Relaxed crystal structures

La16YIr15O48 (P-1), relaxed in r2SCANh:
{"group": "P-1", "cell": {"a": 11.73, "b": 11.295, "c": 10.963, "alpha": 60.8, "beta": 89.99, "gamma": 58.88}, "sites": [["Y", "1a", 0, 0, 0], ["Ir", "1d", 0.5, 0, 0], ["Ir", "1b", 0, 0, 0.5], ["Ir", "1f", 0.5, 0, 0.5], ["Ir", "1c", 0, 0.5, 0], ["Ir", "1e", 0.5, 0.5, 0], ["Ir", "1g", 0, 0.5, 0.5], ["Ir", "1h", 0.5, 0.5, 0.5], ["Ir", "2i", 0.251, 0.0031, 0.2525], ["Ir", "2i", 0.2532, -0.0029, 0.7475], ["Ir", "2i", 0.2548, 0.4928, 0.2557], ["Ir", "2i", 0.2495, 0.4989, 0.7499], ["La", "2i", 0.9045, 0.2566, 0.1174], ["La", "2i", 0.4098, 0.2483, 0.1164], ["La", "2i", 0.9085, 0.2535, 0.6097], ["La", "2i", 0.4113, 0.2479, 0.6158], ["La", "2i", 0.1585, 0.2497, 0.8853], ["La", "2i", 0.6493, 0.2597, 0.8792], ["La", "2i", 0.1615, 0.2492, 0.3872], ["La", "2i", 0.6612, 0.2468, 0.3885], ["O", "2i", 0.1085, 0.2517, 0.178], ["O", "2i", 0.6083, 0.2517, 0.1781], ["O", "2i", 0.1112, 0.2479, 0.6756], ["O", "2i", 0.6129, 0.248, 0.6756], ["O", "2i", 0.8535, 0.2633, 0.8188], ["O", "2i", 0.36, 0.2497, 0.8245], ["O", "2i", 0.8613, 0.2507, 0.3271], ["O", "2i", 0.3601, 0.2461, 0.3224], ["O", "2i", 0.824, 0.5518, 0.0692], ["O", "2i", 0.3254, 0.5494, 0.072], ["O", "2i", 0.8221, 0.553, 0.5656], ["O", "2i", 0.3249, 0.5492, 0.5702], ["O", "2i", 0.0757, 0.5509, 0.1296], ["O", "2i", 0.5771, 0.5479, 0.1301], ["O", "2i", 0.0738, 0.5491, 0.6311], ["O", "2i", 0.5706, 0.5541, 0.6279], ["O", "2i", 0.128, 0.0506, 0.0816], ["O", "2i", 0.6256, 0.0517, 0.0693], ["O", "2i", 0.1256, 0.0507, 0.5677], ["O", "2i", 0.623, 0.0537, 0.5639], ["O", "2i", 0.8677, 0.0514, 0.1334], ["O", "2i", 0.3751, 0.0526, 0.1289], ["O", "2i", 0.8765, 0.0492, 0.6308], ["O", "2i", 0.3777, 0.0524, 0.6292]]}

TlLa16Ir15O48 (P-1), relaxed in r2SCANh:
{"group": "P-1", "cell": {"a": 11.761, "b": 11.302, "c": 10.94, "alpha": 60.92, "beta": 89.99, "gamma": 58.68}, "sites": [["Tl", "1a", 0, 0, 0], ["Ir", "1d", 0.5, 0, 0], ["Ir", "1b", 0, 0, 0.5], ["Ir", "1f", 0.5, 0, 0.5], ["Ir", "1c", 0, 0.5, 0], ["Ir", "1e", 0.5, 0.5, 0], ["Ir", "1g", 0, 0.5, 0.5], ["Ir", "1h", 0.5, 0.5, 0.5], ["Ir", "2i", 0.2518, 0.002, 0.2529], ["Ir", "2i", 0.2536, -0.0024, 0.7473], ["Ir", "2i", 0.2542, 0.4937, 0.2546], ["Ir", "2i", 0.2499, 0.4995, 0.7498], ["La", "2i", 0.9067, 0.2563, 0.1158], ["La", "2i", 0.4093, 0.2488, 0.1155], ["La", "2i", 0.9096, 0.2513, 0.6092], ["La", "2i", 0.4113, 0.249, 0.615], ["La", "2i", 0.1592, 0.2518, 0.8831], ["La", "2i", 0.6522, 0.2565, 0.8818], ["La", "2i", 0.1617, 0.2493, 0.3874], ["La", "2i", 0.661, 0.2476, 0.3875], ["O", "2i", 0.1102, 0.2513, 0.1781], ["O", "2i", 0.6067, 0.2515, 0.1779], ["O", "2i", 0.1106, 0.248, 0.6752], ["O", "2i", 0.6122, 0.2484, 0.6759], ["O", "2i", 0.8502, 0.2638, 0.813], ["O", "2i", 0.3609, 0.2499, 0.8242], ["O", "2i", 0.861, 0.2505, 0.3262], ["O", "2i", 0.3601, 0.2468, 0.3228], ["O", "2i", 0.8244, 0.5506, 0.0696], ["O", "2i", 0.3251, 0.5491, 0.0712], ["O", "2i", 0.8225, 0.5524, 0.5663], ["O", "2i", 0.3247, 0.5498, 0.5699], ["O", "2i", 0.0755, 0.5499, 0.1307], ["O", "2i", 0.5762, 0.5484, 0.1305], ["O", "2i", 0.074, 0.5497, 0.6307], ["O", "2i", 0.571, 0.5538, 0.6284], ["O", "2i", 0.1303, 0.0546, 0.076], ["O", "2i", 0.6253, 0.051, 0.0699], ["O", "2i", 0.1264, 0.05, 0.5673], ["O", "2i", 0.6232, 0.0533, 0.5639], ["O", "2i", 0.8647, 0.0593, 0.1342], ["O", "2i", 0.3755, 0.0519, 0.1297], ["O", "2i", 0.8764, 0.0486, 0.6313], ["O", "2i", 0.3775, 0.053, 0.6291]]}

TlLa15AcIr15O48 (P1), relaxed in r2SCANh:
{"group": "P1", "cell": {"a": 11.752, "b": 11.315, "c": 10.971, "alpha": 60.86, "beta": 89.96, "gamma": 58.74}, "sites": [["Tl", "1a", 0.0007, -0.0004, 0.0002], ["Ac", "1a", 0.6496, 0.2558, 0.8788], ["Ir", "1a", 0.4996, -0.0012, 0.0007], ["Ir", "1a", -0.0002, 0, 0.4996], ["Ir", "1a", 0.5001, -0.0005, 0.5004], ["Ir", "1a", 0.0003, 0.4995, 0.0002], ["Ir", "1a", 0.4993, 0.501, 0.0008], ["Ir", "1a", -0.0002, 0.5001, 0.4995], ["Ir", "1a", 0.4992, 0.5019, 0.4971], ["Ir", "1a", 0.2517, 0.0023, 0.2526], ["Ir", "1a", 0.7493, 0.996, 0.7465], ["Ir", "1a", 0.2535, 0.9973, 0.7471], ["Ir", "1a", 0.747, 0.001, 0.2546], ["Ir", "1a", 0.2538, 0.4943, 0.2543], ["Ir", "1a", 0.7465, 0.5066, 0.7452], ["Ir", "1a", 0.2484, 0.5006, 0.7494], ["Ir", "1a", 0.7502, 0.5001, 0.25], ["La", "1a", 0.9069, 0.2561, 0.1161], ["La", "1a", 0.0941, 0.7432, 0.8842], ["La", "1a", 0.4079, 0.2488, 0.1171], ["La", "1a", 0.5912, 0.7506, 0.8847], ["La", "1a", 0.9104, 0.251, 0.6084], ["La", "1a", 0.0904, 0.7492, 0.3903], ["La", "1a", 0.4094, 0.2491, 0.6143], ["La", "1a", 0.5892, 0.7514, 0.3843], ["La", "1a", 0.159, 0.2517, 0.8821], ["La", "1a", 0.8414, 0.7467, 0.1177], ["La", "1a", 0.3481, 0.7438, 0.1182], ["La", "1a", 0.1614, 0.2493, 0.387], ["La", "1a", 0.8388, 0.7503, 0.6132], ["La", "1a", 0.6604, 0.2474, 0.3878], ["La", "1a", 0.3385, 0.7536, 0.6121], ["O", "1a", 0.1104, 0.2512, 0.1784], ["O", "1a", 0.891, 0.7471, 0.8226], ["O", "1a", 0.606, 0.2514, 0.1782], ["O", "1a", 0.3928, 0.7484, 0.8223], ["O", "1a", 0.1116, 0.248, 0.6743], ["O", "1a", 0.889, 0.7517, 0.3251], ["O", "1a", 0.6098, 0.2486, 0.6665], ["O", "1a", 0.3877, 0.7529, 0.3231], ["O", "1a", 0.8557, 0.2638, 0.8119], ["O", "1a", 0.1499, 0.7362, 0.187], ["O", "1a", 0.3629, 0.2499, 0.8247], ["O", "1a", 0.6385, 0.7492, 0.1757], ["O", "1a", 0.8608, 0.2502, 0.3259], ["O", "1a", 0.1379, 0.7502, 0.6732], ["O", "1a", 0.3603, 0.2468, 0.3238], ["O", "1a", 0.6395, 0.7533, 0.6774], ["O", "1a", 0.8247, 0.5506, 0.0698], ["O", "1a", 0.1754, 0.449, 0.93], ["O", "1a", 0.3248, 0.5497, 0.0719], ["O", "1a", 0.6749, 0.4539, 0.9289], ["O", "1a", 0.8224, 0.5529, 0.5661], ["O", "1a", 0.1769, 0.4481, 0.4329], ["O", "1a", 0.3248, 0.5507, 0.57], ["O", "1a", 0.6753, 0.4502, 0.4291], ["O", "1a", 0.0757, 0.5493, 0.1307], ["O", "1a", 0.9249, 0.4501, 0.8693], ["O", "1a", 0.5763, 0.5485, 0.1308], ["O", "1a", 0.4185, 0.4558, 0.8711], ["O", "1a", 0.0737, 0.5495, 0.6298], ["O", "1a", 0.9259, 0.4502, 0.3692], ["O", "1a", 0.5709, 0.5562, 0.6254], ["O", "1a", 0.4282, 0.4474, 0.3704], ["O", "1a", 0.1306, 0.0549, 0.076], ["O", "1a", 0.871, 0.9435, 0.9236], ["O", "1a", 0.6247, 0.0462, 0.0756], ["O", "1a", 0.374, 0.9493, 0.9289], ["O", "1a", 0.1264, 0.0498, 0.5672], ["O", "1a", 0.8737, 0.9496, 0.4333], ["O", "1a", 0.6236, 0.0521, 0.5643], ["O", "1a", 0.3763, 0.9473, 0.4355], ["O", "1a", 0.8684, 0.0551, 0.1383], ["O", "1a", 0.1353, 0.9406, 0.8659], ["O", "1a", 0.3749, 0.0523, 0.129], ["O", "1a", 0.6254, 0.9471, 0.8713], ["O", "1a", 0.8766, 0.048, 0.6307], ["O", "1a", 0.1243, 0.951, 0.3692], ["O", "1a", 0.3776, 0.0522, 0.629], ["O", "1a", 0.6225, 0.9466, 0.372]]}

TlLa16Ir15O48 (P-1), relaxed in r2SCANh:
{"group": "P-1", "cell": {"a": 11.758, "b": 9.632, "c": 12.427, "alpha": 119.95, "beta": 61.77, "gamma": 90.05}, "sites": [["Tl", "1a", 0, 0, 0], ["Ir", "1d", 0.5, 0, 0], ["Ir", "1g", 0, 0.5, 0.5], ["Ir", "1h", 0.5, 0.5, 0.5], ["Ir", "2i", 0.249, -0.0025, 0.5004], ["Ir", "2i", 0.2508, 0.4991, -0.0005], ["Ir", "2i", 0.1263, 0.0017, 0.2545], ["Ir", "2i", 0.6193, 0.0026, 0.2554], ["Ir", "2i", 0.8731, 0.5065, 0.2517], ["Ir", "2i", 0.375, 0.499, 0.2492], ["La", "2i", 0.8497, 0.256, 0.3707], ["La", "2i", 0.3503, 0.2492, 0.366], ["La", "2i", 0.1059, 0.2499, 0.8601], ["La", "2i", 0.6027, 0.2504, 0.8644], ["La", "2i", 0.2181, 0.2517, 0.1352], ["La", "2i", 0.7107, 0.2563, 0.1379], ["La", "2i", 0.4688, 0.2473, 0.6347], ["La", "2i", 0.9663, 0.2498, 0.637], ["O", "2i", 0.0214, 0.2511, 0.4291], ["O", "2i", 0.5169, 0.2518, 0.4302], ["O", "2i", 0.274, 0.2475, 0.9235], ["O", "2i", 0.7725, 0.2491, 0.9245], ["O", "2i", 0.9432, 0.2638, 0.0776], ["O", "2i", 0.4494, 0.2496, 0.0729], ["O", "2i", 0.198, 0.2448, 0.571], ["O", "2i", 0.6984, 0.2525, 0.5748], ["O", "2i", 0.7895, 0.5507, 0.6199], ["O", "2i", 0.2895, 0.549, 0.6207], ["O", "2i", 0.04, 0.5516, 0.1187], ["O", "2i", 0.5391, 0.5504, 0.1198], ["O", "2i", 0.2591, 0.5492, 0.1799], ["O", "2i", 0.7562, 0.5546, 0.183], ["O", "2i", 0.5109, 0.5489, 0.679], ["O", "2i", 0.01, 0.55, 0.6808], ["O", "2i", 0.0935, 0.0533, 0.1296], ["O", "2i", 0.5894, 0.0521, 0.1219], ["O", "2i", 0.3434, 0.0493, 0.6172], ["O", "2i", 0.8405, 0.0544, 0.6176], ["O", "2i", 0.7974, 0.0586, 0.1927], ["O", "2i", 0.3112, 0.052, 0.1819], ["O", "2i", 0.0593, 0.0491, 0.6813], ["O", "2i", 0.5643, 0.0523, 0.6804]]}

La16SmIr15O48 (P-1), relaxed in r2SCANh:
{"group": "P-1", "cell": {"a": 11.752, "b": 9.65, "c": 12.452, "alpha": 120.01, "beta": 61.85, "gamma": 90.14}, "sites": [["Sm", "1a", 0, 0, 0], ["Ir", "1d", 0.5, 0, 0], ["Ir", "1g", 0, 0.5, 0.5], ["Ir", "1h", 0.5, 0.5, 0.5], ["Ir", "2i", 0.2484, -0.0037, 0.5005], ["Ir", "2i", 0.2514, 0.4987, -0.0005], ["Ir", "2i", 0.1265, 0.0032, 0.2564], ["Ir", "2i", 0.6176, 0.0038, 0.2575], ["Ir", "2i", 0.8723, 0.51, 0.2522], ["Ir", "2i", 0.3748, 0.4981, 0.2486], ["La", "2i", 0.8467, 0.2583, 0.3741], ["La", "2i", 0.3498, 0.2486, 0.3668], ["La", "2i", 0.1065, 0.2511, 0.8602], ["La", "2i", 0.6024, 0.2503, 0.8643], ["La", "2i", 0.2174, 0.2509, 0.1354], ["La", "2i", 0.7075, 0.261, 0.139], ["La", "2i", 0.4694, 0.2455, 0.6344], ["La", "2i", 0.9661, 0.2496, 0.6374], ["O", "2i", 0.0199, 0.2519, 0.4302], ["O", "2i", 0.5164, 0.2526, 0.4318], ["O", "2i", 0.2754, 0.2466, 0.9228], ["O", "2i", 0.773, 0.2485, 0.9233], ["O", "2i", 0.9419, 0.269, 0.0832], ["O", "2i", 0.4492, 0.2491, 0.0723], ["O", "2i", 0.1983, 0.2418, 0.5692], ["O", "2i", 0.6982, 0.2541, 0.576], ["O", "2i", 0.7894, 0.5517, 0.6206], ["O", "2i", 0.2894, 0.5486, 0.622], ["O", "2i", 0.0406, 0.5523, 0.118], ["O", "2i", 0.5386, 0.5506, 0.1202], ["O", "2i", 0.259, 0.5483, 0.1796], ["O", "2i", 0.7549, 0.5563, 0.1835], ["O", "2i", 0.5123, 0.5482, 0.6777], ["O", "2i", 0.0111, 0.5501, 0.6806], ["O", "2i", 0.0905, 0.0519, 0.134], ["O", "2i", 0.5893, 0.0535, 0.1228], ["O", "2i", 0.3436, 0.0492, 0.6168], ["O", "2i", 0.8403, 0.0563, 0.6175], ["O", "2i", 0.7961, 0.0536, 0.1893], ["O", "2i", 0.3115, 0.0536, 0.1823], ["O", "2i", 0.059, 0.049, 0.6816], ["O", "2i", 0.5661, 0.0523, 0.6799]]}

La16TbIr15O48 (P-1), relaxed in r2SCANh:
{"group": "P-1", "cell": {"a": 11.733, "b": 9.643, "c": 12.442, "alpha": 120.05, "beta": 61.87, "gamma": 90.17}, "sites": [["Tb", "1a", 0, 0, 0], ["Ir", "1d", 0.5, 0, 0], ["Ir", "1g", 0, 0.5, 0.5], ["Ir", "1h", 0.5, 0.5, 0.5], ["Ir", "2i", 0.2487, -0.0031, 0.5003], ["Ir", "2i", 0.2511, 0.4988, -0.0003], ["Ir", "2i", 0.126, 0.0027, 0.2554], ["Ir", "2i", 0.6191, 0.0033, 0.2562], ["Ir", "2i", 0.8728, 0.5084, 0.2518], ["Ir", "2i", 0.3747, 0.4981, 0.2486], ["La", "2i", 0.8467, 0.2568, 0.3729], ["La", "2i", 0.3503, 0.2486, 0.3663], ["La", "2i", 0.1051, 0.2512, 0.8619], ["La", "2i", 0.6022, 0.2502, 0.8644], ["La", "2i", 0.2165, 0.2496, 0.1353], ["La", "2i", 0.7089, 0.2598, 0.1385], ["La", "2i", 0.4687, 0.2462, 0.6348], ["La", "2i", 0.9662, 0.2497, 0.6368], ["O", "2i", 0.0198, 0.2515, 0.4294], ["O", "2i", 0.5178, 0.2521, 0.431], ["O", "2i", 0.2749, 0.2471, 0.9235], ["O", "2i", 0.7732, 0.2488, 0.9237], ["O", "2i", 0.9433, 0.2651, 0.0839], ["O", "2i", 0.4484, 0.2491, 0.0724], ["O", "2i", 0.1986, 0.243, 0.5699], ["O", "2i", 0.6981, 0.2536, 0.5759], ["O", "2i", 0.7893, 0.5522, 0.6209], ["O", "2i", 0.2894, 0.5489, 0.6217], ["O", "2i", 0.0404, 0.5517, 0.1181], ["O", "2i", 0.5387, 0.5506, 0.12], ["O", "2i", 0.2587, 0.5485, 0.1799], ["O", "2i", 0.7557, 0.5553, 0.1828], ["O", "2i", 0.5119, 0.5487, 0.6782], ["O", "2i", 0.011, 0.5507, 0.6805], ["O", "2i", 0.0887, 0.0494, 0.1319], ["O", "2i", 0.59, 0.053, 0.122], ["O", "2i", 0.3427, 0.0496, 0.6178], ["O", "2i", 0.8403, 0.0554, 0.618], ["O", "2i", 0.7995, 0.051, 0.1853], ["O", "2i", 0.3113, 0.053, 0.1819], ["O", "2i", 0.0594, 0.0497, 0.6815], ["O", "2i", 0.5651, 0.0519, 0.68]]}

La16TbIr15O48 (P-1), relaxed in r2SCAN:
{"group": "P-1", "cell": {"a": 11.803, "b": 9.652, "c": 12.456, "alpha": 119.96, "beta": 61.71, "gamma": 90.19}, "sites": [["Tb", "1a", 0, 0, 0], ["Ir", "1d", 0.5, 0, 0], ["Ir", "1g", 0, 0.5, 0.5], ["Ir", "1h", 0.5, 0.5, 0.5], ["Ir", "2i", 0.2489, -0.0031, 0.5001], ["Ir", "2i", 0.251, 0.4987, -0.0002], ["Ir", "2i", 0.1259, 0.0026, 0.2556], ["Ir", "2i", 0.619, 0.0037, 0.2566], ["Ir", "2i", 0.8728, 0.5091, 0.2521], ["Ir", "2i", 0.3747, 0.498, 0.2484], ["La", "2i", 0.8478, 0.2571, 0.3725], ["La", "2i", 0.3522, 0.2485, 0.3652], ["La", "2i", 0.1063, 0.2511, 0.8616], ["La", "2i", 0.6039, 0.2503, 0.8639], ["La", "2i", 0.217, 0.2492, 0.1357], ["La", "2i", 0.7099, 0.2602, 0.1394], ["La", "2i", 0.4695, 0.2461, 0.6358], ["La", "2i", 0.9672, 0.2496, 0.6373], ["O", "2i", 0.019, 0.2515, 0.4302], ["O", "2i", 0.5171, 0.2523, 0.4323], ["O", "2i", 0.2742, 0.2467, 0.9241], ["O", "2i", 0.773, 0.2487, 0.9245], ["O", "2i", 0.9435, 0.2653, 0.0841], ["O", "2i", 0.4482, 0.249, 0.0714], ["O", "2i", 0.199, 0.2429, 0.5685], ["O", "2i", 0.6981, 0.2536, 0.5752], ["O", "2i", 0.7894, 0.5527, 0.6203], ["O", "2i", 0.2895, 0.5488, 0.6208], ["O", "2i", 0.0405, 0.552, 0.1172], ["O", "2i", 0.5388, 0.5509, 0.1191], ["O", "2i", 0.2577, 0.5488, 0.181], ["O", "2i", 0.755, 0.5557, 0.1838], ["O", "2i", 0.511, 0.549, 0.6794], ["O", "2i", 0.0104, 0.5509, 0.6815], ["O", "2i", 0.0888, 0.0489, 0.1315], ["O", "2i", 0.5909, 0.0532, 0.1212], ["O", "2i", 0.3432, 0.0499, 0.6169], ["O", "2i", 0.841, 0.0557, 0.6174], ["O", "2i", 0.7994, 0.0512, 0.186], ["O", "2i", 0.3109, 0.0532, 0.1829], ["O", "2i", 0.0595, 0.0498, 0.6821], ["O", "2i", 0.5646, 0.0522, 0.6814]]}

CaLa15ThIr15O48 (P1), relaxed in r2SCANh:
{"group": "P1", "cell": {"a": 11.779, "b": 11.285, "c": 10.909, "alpha": 60.99, "beta": 89.97, "gamma": 58.63}, "sites": [["Ca", "1a", 0.0035, -0.0008, 0.0007], ["Th", "1a", 0.6604, 0.2514, 0.8871], ["Ir", "1a", 0.499, 0.0014, -0.0012], ["Ir", "1a", -0.0005, -0.0002, 0.5005], ["Ir", "1a", 0.5024, -0.0026, 0.5015], ["Ir", "1a", -0.0005, 0.5011, -0.0007], ["Ir", "1a", 0.5, 0.4988, 0.0002], ["Ir", "1a", -0.0005, 0.5007, 0.4996], ["Ir", "1a", 0.4988, 0.5004, 0.5014], ["Ir", "1a", 0.2528, 0.0019, 0.254], ["Ir", "1a", 0.7453, 1.0006, 0.7482], ["Ir", "1a", 0.2541, 0.9965, 0.7465], ["Ir", "1a", 0.7444, 0.0056, 0.2508], ["Ir", "1a", 0.2552, 0.4918, 0.2554], ["Ir", "1a", 0.7447, 0.5073, 0.745], ["Ir", "1a", 0.25, 0.4987, 0.7494], ["Ir", "1a", 0.7498, 0.5011, 0.2507], ["La", "1a", 0.9105, 0.2526, 0.1168], ["La", "1a", 0.0905, 0.7507, 0.8838], ["La", "1a", 0.4057, 0.2506, 0.1165], ["La", "1a", 0.5897, 0.7515, 0.8855], ["La", "1a", 0.9111, 0.2498, 0.6131], ["La", "1a", 0.0903, 0.7485, 0.3852], ["La", "1a", 0.4106, 0.2486, 0.6133], ["La", "1a", 0.5896, 0.7495, 0.3857], ["La", "1a", 0.1593, 0.2484, 0.8858], ["La", "1a", 0.8421, 0.7501, 0.1144], ["La", "1a", 0.3429, 0.7464, 0.1165], ["La", "1a", 0.1621, 0.2479, 0.3887], ["La", "1a", 0.8398, 0.7514, 0.6132], ["La", "1a", 0.6616, 0.2487, 0.3877], ["La", "1a", 0.336, 0.7536, 0.6107], ["O", "1a", 0.1114, 0.2521, 0.1777], ["O", "1a", 0.8896, 0.7514, 0.8231], ["O", "1a", 0.6035, 0.2526, 0.1788], ["O", "1a", 0.3945, 0.7468, 0.8213], ["O", "1a", 0.1112, 0.2481, 0.6745], ["O", "1a", 0.8885, 0.7538, 0.3234], ["O", "1a", 0.6108, 0.2503, 0.682], ["O", "1a", 0.3878, 0.7508, 0.3246], ["O", "1a", 0.845, 0.2647, 0.8168], ["O", "1a", 0.1465, 0.7345, 0.1808], ["O", "1a", 0.3583, 0.2501, 0.8222], ["O", "1a", 0.6414, 0.7515, 0.1749], ["O", "1a", 0.8614, 0.2506, 0.3258], ["O", "1a", 0.1385, 0.7487, 0.6762], ["O", "1a", 0.36, 0.2431, 0.3247], ["O", "1a", 0.6439, 0.7524, 0.6804], ["O", "1a", 0.824, 0.5502, 0.0695], ["O", "1a", 0.175, 0.4498, 0.9298], ["O", "1a", 0.3246, 0.5502, 0.0699], ["O", "1a", 0.6754, 0.4427, 0.9296], ["O", "1a", 0.8225, 0.5527, 0.5668], ["O", "1a", 0.1769, 0.4468, 0.4336], ["O", "1a", 0.3226, 0.5506, 0.5679], ["O", "1a", 0.6755, 0.4502, 0.4327], ["O", "1a", 0.0757, 0.5515, 0.1289], ["O", "1a", 0.9241, 0.4495, 0.8692], ["O", "1a", 0.5745, 0.5495, 0.1304], ["O", "1a", 0.429, 0.445, 0.8698], ["O", "1a", 0.0741, 0.5517, 0.6292], ["O", "1a", 0.9257, 0.45, 0.3695], ["O", "1a", 0.5709, 0.5458, 0.6374], ["O", "1a", 0.4291, 0.446, 0.3721], ["O", "1a", 0.1312, 0.0518, 0.0813], ["O", "1a", 0.857, 0.9636, 0.9197], ["O", "1a", 0.6224, 0.0576, 0.0648], ["O", "1a", 0.3743, 0.9491, 0.9305], ["O", "1a", 0.127, 0.0483, 0.5672], ["O", "1a", 0.8733, 0.951, 0.4305], ["O", "1a", 0.6244, 0.0537, 0.5624], ["O", "1a", 0.3812, 0.9407, 0.4404], ["O", "1a", 0.8558, 0.0661, 0.1237], ["O", "1a", 0.1327, 0.9486, 0.8623], ["O", "1a", 0.3766, 0.0508, 0.1315], ["O", "1a", 0.6223, 0.9497, 0.8691], ["O", "1a", 0.8755, 0.0494, 0.6329], ["O", "1a", 0.121, 0.9531, 0.3668], ["O", "1a", 0.3791, 0.0519, 0.6295], ["O", "1a", 0.6252, 0.9435, 0.3724]]}

La16TbIr15O48 (P1), relaxed in r2SCANh:
{"group": "P1", "cell": {"a": 11.8, "b": 9.629, "c": 12.426, "alpha": 119.86, "beta": 61.71, "gamma": 90.1}, "sites": [["La", "1a", 0, 0, 0], ["Tb", "1a", 0.7089, 0.2637, 0.1447], ["Ir", "1a", 0.5013, 0.0023, 0.0006], ["Ir", "1a", -0.0003, 0.5013, 0.5], ["Ir", "1a", 0.5012, 0.4987, 0.4973], ["Ir", "1a", 0.2488, 0.9953, 0.5004], ["Ir", "1a", 0.7521, 0.005, 0.4988], ["Ir", "1a", 0.2516, 0.4984, -0.0003], ["Ir", "1a", 0.7478, 0.4988, 0.0011], ["Ir", "1a", 0.1271, 0.0043, 0.2577], ["Ir", "1a", 0.8706, 0.9999, 0.7463], ["Ir", "1a", 0.6158, 0.0068, 0.2579], ["Ir", "1a", 0.3849, 0.9955, 0.7408], ["Ir", "1a", 0.8704, 0.5108, 0.2516], ["Ir", "1a", 0.1286, 0.4872, 0.7465], ["Ir", "1a", 0.3774, 0.4966, 0.247], ["Ir", "1a", 0.6253, 0.5026, 0.7518], ["La", "1a", 0.846, 0.2614, 0.3753], ["La", "1a", 0.1521, 0.7405, 0.6243], ["La", "1a", 0.353, 0.2495, 0.3649], ["La", "1a", 0.6503, 0.7533, 0.6332], ["La", "1a", 0.1078, 0.2508, 0.8581], ["La", "1a", 0.8913, 0.7452, 0.1409], ["La", "1a", 0.6052, 0.251, 0.8647], ["La", "1a", 0.3965, 0.7501, 0.1361], ["La", "1a", 0.2186, 0.2534, 0.1371], ["La", "1a", 0.7812, 0.7491, 0.8654], ["La", "1a", 0.2947, 0.7368, 0.8587], ["La", "1a", 0.4705, 0.2447, 0.635], ["La", "1a", 0.5308, 0.7538, 0.3639], ["La", "1a", 0.9679, 0.2492, 0.6364], ["La", "1a", 0.0335, 0.7509, 0.3616], ["O", "1a", 0.0193, 0.2533, 0.4303], ["O", "1a", 0.9787, 0.7509, 0.5702], ["O", "1a", 0.515, 0.2534, 0.4334], ["O", "1a", 0.4875, 0.7467, 0.5658], ["O", "1a", 0.2744, 0.2457, 0.9225], ["O", "1a", 0.7256, 0.7532, 0.0772], ["O", "1a", 0.7668, 0.249, 0.936], ["O", "1a", 0.2274, 0.752, 0.0768], ["O", "1a", 0.9313, 0.2735, 0.0823], ["O", "1a", 0.0592, 0.7253, 0.9174], ["O", "1a", 0.4478, 0.2494, 0.0711], ["O", "1a", 0.5518, 0.7523, 0.9285], ["O", "1a", 0.1994, 0.2395, 0.5662], ["O", "1a", 0.8029, 0.7594, 0.4303], ["O", "1a", 0.6978, 0.2555, 0.5759], ["O", "1a", 0.304, 0.7442, 0.4237], ["O", "1a", 0.7897, 0.5506, 0.6184], ["O", "1a", 0.2106, 0.4503, 0.3809], ["O", "1a", 0.2898, 0.5481, 0.621], ["O", "1a", 0.7102, 0.4441, 0.3684], ["O", "1a", 0.0409, 0.5513, 0.117], ["O", "1a", 0.959, 0.4464, 0.8826], ["O", "1a", 0.539, 0.5497, 0.1183], ["O", "1a", 0.4613, 0.4497, 0.8805], ["O", "1a", 0.2592, 0.5486, 0.1808], ["O", "1a", 0.7416, 0.451, 0.8197], ["O", "1a", 0.7512, 0.5501, 0.1836], ["O", "1a", 0.2465, 0.443, 0.8155], ["O", "1a", 0.5139, 0.5481, 0.6762], ["O", "1a", 0.4966, 0.4461, 0.3138], ["O", "1a", 0.0111, 0.5496, 0.6806], ["O", "1a", 0.9878, 0.451, 0.3191], ["O", "1a", 0.0933, 0.0552, 0.1364], ["O", "1a", 0.9048, 0.9479, 0.8662], ["O", "1a", 0.593, 0.0625, 0.1228], ["O", "1a", 0.4124, 0.9456, 0.8769], ["O", "1a", 0.3455, 0.0485, 0.6152], ["O", "1a", 0.6573, 0.9503, 0.3815], ["O", "1a", 0.8407, 0.0582, 0.6165], ["O", "1a", 0.1596, 0.9426, 0.3836], ["O", "1a", 0.7865, 0.0682, 0.1935], ["O", "1a", 0.2094, 0.9429, 0.8049], ["O", "1a", 0.3121, 0.0543, 0.1836], ["O", "1a", 0.6878, 0.9477, 0.8173], ["O", "1a", 0.058, 0.0489, 0.6832], ["O", "1a", 0.941, 0.9532, 0.3163], ["O", "1a", 0.5679, 0.0533, 0.6802], ["O", "1a", 0.4335, 0.9464, 0.3196]]}
